Relaxed surfaces of UCo2Ge2 (I4/mmm)

Miller indices refer to the conventional cell with roughly a = 4.0 Å, c = 9.8 Å. A slab's termination, or an adsorbate's site, needn't be the most stable one. Unless it was free, the lattice is the bulk crystal's, which may come from another functional.

A (103) slab (16 Co, 16 Ge and 8 U atoms, net moment 0.6 μB), relaxed in r2SCAN with the first 20 atoms held:
40
Lattice="2.0582 7.7763 0 -8.2329 0 0 0 0 24.1779" pbc="T T F"
Ge -4.116 6.612 6.639
Ge 0 6.612 6.639
Ge -4.116 2.19 7.082
Ge 0 2.19 7.082
U -6.175 4.478 7.277
U -2.058 4.478 7.277
Co -6.175 1.1 7.43
Co -2.058 1.1 7.43
Co -6.175 7.497 7.57
Co -2.058 7.497 7.57
Co -4.116 5.927 8.935
Co 0 5.927 8.935
Ge -4.116 3.585 9.296
Ge 0 3.585 9.296
U -6.175 1.284 9.694
U -2.058 1.284 9.694
Ge -6.175 6.655 9.807
Ge -2.058 6.655 9.807
Co -6.175 4.321 10.233
Co -2.058 4.321 10.233
Co -4.115 2.664 11.443
Co -0.001 2.672 11.453
Ge -4.113 0.333 11.87
Ge -0.002 0.336 11.869
U -4.118 5.711 11.992
U 0.001 5.686 11.971
Ge -6.166 3.403 12.383
Ge -2.066 3.406 12.383
Co -6.175 1.057 12.744
Co -2.056 1.066 12.741
Co -6.172 7.293 14.096
Co -2.06 7.3 14.1
Co -4.114 5.883 14.243
Co 0 5.879 14.152
U -4.116 2.501 14.402
U 0 2.512 14.393
Ge -6.172 4.813 14.588
Ge -2.059 4.812 14.589
Ge -6.18 0.366 15.035
Ge -2.053 0.359 15.024
